Relaxed surfaces of KBaN2H3 (P21/m)

Miller indices refer to the conventional cell with roughly a = 4.1 Å, b = 4.0 Å, c = 11.9 Å, beta = 92.5°. A slab's termination, or an adsorbate's site, needn't be the most stable one. Unless it was free, the lattice is the bulk crystal's, which may come from another functional.

A (001) slab (2 Ba, 6 H, 2 K and 4 N atoms), relaxed in r2SCAN+rVV10 with the first 6 atoms held:
14
Lattice="4.2295 0 0 0 4.2481 0 0 0 25.4689" pbc="T T F"
H 1.057 1.617 10.531
N 1.057 1.113 11.445
Ba 3.172 3.202 11.45
Ba 1.057 1.078 14.018
N 3.172 3.167 14.024
H 3.172 2.662 14.938
H 2.398 2.555 7.637
H 3.946 2.555 7.637
N 3.172 2.676 8.301
K 1.057 0.398 8.571
K 3.172 3.882 16.898
N 1.057 1.603 17.168
H 0.283 1.724 17.831
H 1.831 1.724 17.831
